Relaxed structures: Im-3m Ta(100) on R-3c Fe2O3(01-12)

5 cells of Ta(100) on 2 of Fe2O3(01-12), with [012] along [20-2-1]; the film is strained by +3.7% and −4.1% in the plane and +0.7% along its normal. The learned potential PET-MAD placed the film on the substrate, for up to three pairs of terminations. DFT then relaxed up to 6 Å on each side of the interface, with the rest of the substrate held and the rest of the film rigid, and the same atoms of each slab alone.

The interface (Fe48O72Ta35), relaxed in r2SCAN+rVV10:
155
Lattice="4.9925 5.3997 0 -4.9925 5.3997 0 0 0 46.08" pbc="T T F"
O 0.748 4.176 7.067
O -3.241 6.875 7.068
O 1.752 6.875 7.068
O 0.748 9.575 7.067
Fe 0.171 0.567 7.487
Fe -2.665 3.267 7.489
Fe 2.327 3.267 7.489
Fe 0.171 5.967 7.487
O -0.965 2.062 8.034
O -1.529 4.761 8.034
O 3.464 4.761 8.034
O -0.965 7.461 8.034
Fe -0.042 3.574 8.84
Fe -2.452 6.275 8.841
Fe 2.541 6.275 8.841
Fe -0.042 8.974 8.84
O 1.712 2.824 9.279
O -4.205 5.526 9.279
O 0.787 5.526 9.279
O 1.712 8.224 9.279
O -0.77 3.739 10.623
O -1.725 6.437 10.624
O 3.268 6.437 10.624
O -0.77 9.138 10.623
Fe 0.003 0.26 10.997
Fe -2.499 2.961 10.998
Fe 2.494 2.961 10.998
Fe 0.003 5.66 10.997
O 0.962 1.763 11.723
O -3.458 4.463 11.723
O 1.534 4.463 11.723
O 0.962 7.163 11.723
Fe 0 3.239 12.495
Fe -2.496 5.939 12.495
Fe 2.496 5.939 12.495
Fe 0 8.639 12.495
O -1.729 2.472 12.846
O -0.767 5.172 12.846
O 4.225 5.172 12.846
O -1.729 7.872 12.846
O 0.767 3.362 14.255
O -3.263 6.062 14.255
O 1.729 6.062 14.255
O 0.767 8.761 14.255
Fe 0 5.295 14.606
Fe -2.496 7.995 14.606
Fe 2.496 7.995 14.606
Fe 0 10.695 14.606
O -0.962 1.371 15.379
O -1.534 4.071 15.379
O 3.458 4.071 15.379
O -0.962 6.771 15.379
Fe 0 2.847 16.151
Fe -2.496 5.547 16.151
Fe 2.496 5.547 16.151
Fe 0 8.247 16.151
O 1.729 2.08 16.502
O -4.225 4.78 16.502
O 0.767 4.78 16.502
O 1.729 7.48 16.502
O -0.767 2.97 17.911
O -1.729 5.67 17.911
O 3.263 5.67 17.911
O -0.767 8.37 17.911
Fe 0 4.903 18.262
Fe -2.496 7.603 18.262
Fe 2.496 7.603 18.262
Fe 0 10.303 18.262
O 1.534 3.679 19.035
O -4.03 6.379 19.035
O 0.962 6.379 19.035
O 1.534 9.079 19.035
Fe 0 2.455 19.807
Fe -2.496 5.155 19.807
Fe 2.496 5.155 19.807
Fe 0 7.855 19.807
O -0.767 4.389 20.158
O -1.729 7.088 20.158
O 3.263 7.088 20.158
O -0.767 9.788 20.158
O 0.767 2.578 21.567
O -3.263 5.278 21.567
O 1.729 5.278 21.567
O 0.767 7.978 21.567
Fe 0 4.511 21.918
Fe -2.496 7.211 21.918
Fe 2.496 7.211 21.918
Fe 0 9.911 21.918
O -1.514 3.28 22.691
O -0.97 5.985 22.689
O 4.04 5.99 22.707
O -1.523 8.686 22.707
Fe -2.487 4.753 23.417
Fe -0.007 2.075 23.465
Fe 2.505 4.812 23.51
Fe -0.012 7.467 23.461
O -3.293 6.681 23.831
O 1.712 6.706 23.828
O 0.815 9.372 23.827
O 0.793 3.982 23.879
O -1.718 4.902 25.2
O 3.406 4.901 25.245
O -0.826 2.237 25.276
O -0.778 7.592 25.285
Fe -2.448 6.668 25.523
Fe -0.12 4.077 25.564
Fe 2.442 6.783 25.622
Fe 0.125 9.424 25.577
O 1.022 5.467 26.418
O 1.545 2.608 26.521
O -3.913 5.421 26.481
O 1.448 8.235 26.732
Fe 2.432 4.195 26.77
Fe 0.035 1.485 26.928
Fe -0.005 7.027 27.109
Fe -2.583 4.366 27.567
O -0.722 3.752 27.723
O -1.664 6.271 27.784
O 3.372 6.397 27.769
O -0.896 9.156 27.807
Ta -0.293 5.34 29.125
Ta 0.643 8.764 29.132
Ta -1.12 2.352 29.237
Ta 3.013 4.823 29.193
Ta -3.074 6.672 29.27
Ta 0.929 3.435 30.922
Ta -2.22 4.488 30.9
Ta 1.739 6.678 30.933
Ta -0.129 0.214 30.962
Ta -1.175 7.728 30.964
Ta -1.179 2.371 32.582
Ta 2.825 4.55 32.599
Ta -0.177 5.545 32.579
Ta -3.166 6.673 32.589
Ta 0.823 8.823 32.583
Ta 0.809 3.434 34.26
Ta -2.186 4.514 34.26
Ta 4.804 5.594 34.26
Ta 1.808 6.674 34.26
Ta -1.187 7.754 34.26
Ta -1.188 2.353 35.937
Ta 2.806 4.513 35.937
Ta -0.189 5.593 35.937
Ta -3.185 6.673 35.937
Ta 0.809 8.833 35.937
Ta 0.807 3.433 37.615
Ta -2.189 4.512 37.615
Ta 4.801 5.592 37.615
Ta 1.805 6.672 37.615
Ta -1.19 7.752 37.615
Ta -1.191 2.353 39.074
Ta 2.803 4.513 39.074
Ta -0.193 5.593 39.074
Ta -3.188 6.673 39.074
Ta 0.806 8.833 39.074

The strained slab of Im-3m Ta(100) alone (Ta35), relaxed in r2SCAN+rVV10:
35
Lattice="4.9925 5.3997 0 -4.9925 5.3997 0 0 0 23.04" pbc="T T F"
Ta -1.197 2.592 6.705
Ta 2.797 4.752 6.705
Ta -0.198 5.832 6.705
Ta -3.194 6.912 6.705
Ta 0.8 9.072 6.705
Ta -0.198 0.432 8.155
Ta 0.8 3.672 8.155
Ta -2.195 4.752 8.155
Ta 1.799 6.912 8.155
Ta -1.197 7.992 8.155
Ta -1.196 2.592 9.808
Ta 2.798 4.752 9.808
Ta -0.197 5.832 9.808
Ta -3.193 6.912 9.808
Ta 0.801 9.072 9.808
Ta -0.197 0.432 11.517
Ta 0.802 3.672 11.517
Ta -2.194 4.752 11.517
Ta 1.8 6.912 11.517
Ta -1.195 7.992 11.517
Ta -1.196 2.592 13.195
Ta 2.798 4.751 13.195
Ta -0.197 5.831 13.195
Ta -3.193 6.911 13.195
Ta 0.801 9.071 13.195
Ta -0.199 0.431 14.873
Ta 0.799 3.671 14.873
Ta -2.196 4.75 14.873
Ta 1.798 6.91 14.873
Ta -1.198 7.99 14.873
Ta -1.199 2.591 16.331
Ta 2.795 4.751 16.331
Ta -0.201 5.831 16.331
Ta -3.196 6.911 16.331
Ta 0.798 9.071 16.331
